Relaxed surfaces of Cd3MgSe4 (I-42m)

Miller indices refer to the conventional cell with roughly a = 6.1 Å, c = 12.2 Å. A slab's termination, or an adsorbate's site, needn't be the most stable one. Unless it was free, the lattice is the bulk crystal's, which may come from another functional.

A (110) slab (9 Cd, 3 Mg and 12 Se atoms), relaxed in r2SCAN with the first 8 atoms held:
24
Lattice="7.4518 0 0 -2.4818 7.0264 0 0 0 25.1887" pbc="T T F"
Cd 3.726 0 11.544
Se 6.237 0.859 11.493
Cd -1.241 3.513 11.544
Se 1.27 4.373 11.594
Cd 0 0 13.695
Se 2.487 0.938 13.695
Mg 2.485 3.513 13.695
Se 4.913 4.369 13.695
Se 1.336 4.326 7.038
Se 6.341 0.786 7.146
Cd -0.911 3.278 7.751
Cd 1.576 6.793 7.751
Mg 7.428 0.017 9.326
Cd 2.43 3.552 9.306
Se 2.402 0.886 9.417
Se 4.935 4.467 9.417
Se 1.24 4.393 15.763
Cd 3.672 0.028 15.936
Se 6.2 0.885 15.873
Cd 6.167 3.555 15.936
Cd 2.828 3.27 17.51
Mg -2.181 6.814 17.533
Se 2.512 0.796 18.171
Se 5.056 4.393 18.171

A (102) slab (15 Cd, 5 Mg and 20 Se atoms), relaxed in r2SCAN:
40
Lattice="6.0857 0 0 0 17.2101 0 0 0 23.0818" pbc="T T F"
Se 4.584 8.611 7.018
Se 4.662 4.295 7.138
Se 4.569 12.964 7.07
Se 4.544 17.155 7.074
Cd 3.381 2.146 7.742
Cd 3.376 6.446 7.745
Cd 3.369 10.776 7.717
Mg 3.334 15.053 7.703
Mg 5.989 4.296 9.321
Cd 5.935 8.616 9.28
Cd 5.94 12.911 9.315
Cd 5.935 17.201 9.304
Se 1.372 2.179 9.402
Se 1.362 6.421 9.397
Se 1.44 15.059 9.368
Se 1.427 10.758 9.452
Cd 2.947 2.149 11.541
Se 4.527 4.306 11.484
Cd 2.943 6.457 11.529
Se 4.448 8.659 11.526
Mg 2.923 10.754 11.541
Se 4.448 12.85 11.556
Cd 2.943 15.052 11.553
Se 4.527 17.202 11.598
Se 1.427 10.75 13.63
Se 1.372 2.119 13.68
Se 1.44 6.45 13.714
Se 1.362 15.087 13.685
Mg 5.989 0.002 13.76
Cd 5.935 4.308 13.778
Cd 5.94 8.598 13.767
Cd 5.935 12.892 13.801
Cd 3.381 2.153 15.34
Cd 3.376 15.063 15.337
Mg 3.334 6.456 15.378
Cd 3.369 10.732 15.364
Se 4.662 0.003 15.944
Se 4.544 4.353 16.008
Se 4.569 8.544 16.012
Se 4.584 12.898 16.064

A (001) slab (9 Cd, 3 Mg and 12 Se atoms), relaxed in r2SCAN:
24
Lattice="6.0857 0 0 0 6.0857 0 0 0 32.6312" pbc="T T F"
Cd 0 3.043 8.507
Se 1.765 1.359 8.695
Se 4.32 4.727 8.695
Cd 0 0 10.21
Mg 3.043 3.043 10.227
Se 4.553 1.578 11.722
Se 1.533 4.508 11.722
Cd 3.043 0 13.237
Cd 0 3.043 13.312
Se 1.498 1.473 14.828
Se 4.588 4.612 14.828
Mg 0 0 16.316
Cd 3.043 3.043 16.316
Se 4.588 1.473 17.804
Se 1.498 4.612 17.804
Cd 0 3.043 19.32
Cd 3.043 0 19.394
Se 1.533 1.578 20.909
Se 4.553 4.508 20.909
Cd 0 0 22.421
Mg 3.043 3.043 22.404
Se 4.32 1.359 23.936
Se 1.765 4.727 23.936
Cd 0 3.043 24.124

A (103) slab (24 Cd, 8 Mg and 32 Se atoms), relaxed in r2SCAN with the first 24 atoms held:
64
Lattice="11.3842 0 0 3.2532 11.7285 0 0 0 27.8799" pbc="T T F"
Cd 5.69 1.579 11.784
Cd 7.317 7.444 11.784
Se 8.998 5.435 12.213
Se 10.625 11.3 12.213
Mg 9.756 0.452 12.627
Mg 11.382 6.316 12.627
Se 1.587 4.333 13.042
Se 3.214 10.198 13.042
Cd 4.063 5.188 13.471
Cd 5.69 11.053 13.471
Se 5.669 3.127 13.94
Se 7.295 8.991 13.94
Cd 8.129 4.061 14.315
Cd 9.756 9.925 14.315
Se 9.757 1.993 14.69
Se 11.383 7.857 14.69
Cd 12.194 2.933 15.159
Cd 13.821 8.797 15.159
Se 2.492 0.925 15.588
Se 4.119 6.789 15.588
Mg 4.876 1.805 16.002
Mg 6.502 7.67 16.002
Se 8.092 5.687 16.417
Se 9.718 11.551 16.417
Se 3.812 0.563 7.016
Se 9.86 5.002 7.809
Se 11.372 10.903 7.758
Cd 6.096 0.792 7.918
Cd 8.865 7.124 8.519
Se 2.482 3.817 8.635
Se 4.072 9.762 8.634
Cd 13.627 11.543 8.826
Cd 12.156 5.659 8.961
Mg 6.264 11.04 8.967
Se 6.509 2.924 9.615
Mg 4.6 4.569 9.682
Se 8.014 9.063 9.774
Cd 10.618 9.843 10.013
Cd 8.96 3.809 10.061
Se 10.577 1.77 10.573
Se 12.15 7.688 10.588
Cd 3.308 8.659 10.848
Cd 1.706 2.67 10.896
Se 3.273 0.575 11.297
Se 4.87 6.505 11.294
Cd 8.927 0.684 16.905
Cd 10.516 6.691 16.922
Se 12.16 4.558 17.26
Se 13.827 10.297 17.36
Cd 3.26 5.377 17.71
Cd 4.907 11.367 17.747
Se 6.72 9.36 17.954
Se 4.856 3.307 18.109
Cd 7.425 3.772 18.08
Mg 11.419 2.775 18.88
Cd 9.348 10.358 18.869
Mg 12.848 8.568 18.959
Se 9.021 2.106 19.129
Se 10.466 7.996 19.159
Cd 4.985 8.162 19.212
Se 1.504 1.054 19.936
Cd 4.067 1.372 19.906
Se 3.058 6.855 19.972
Se 5.909 0.071 20.924
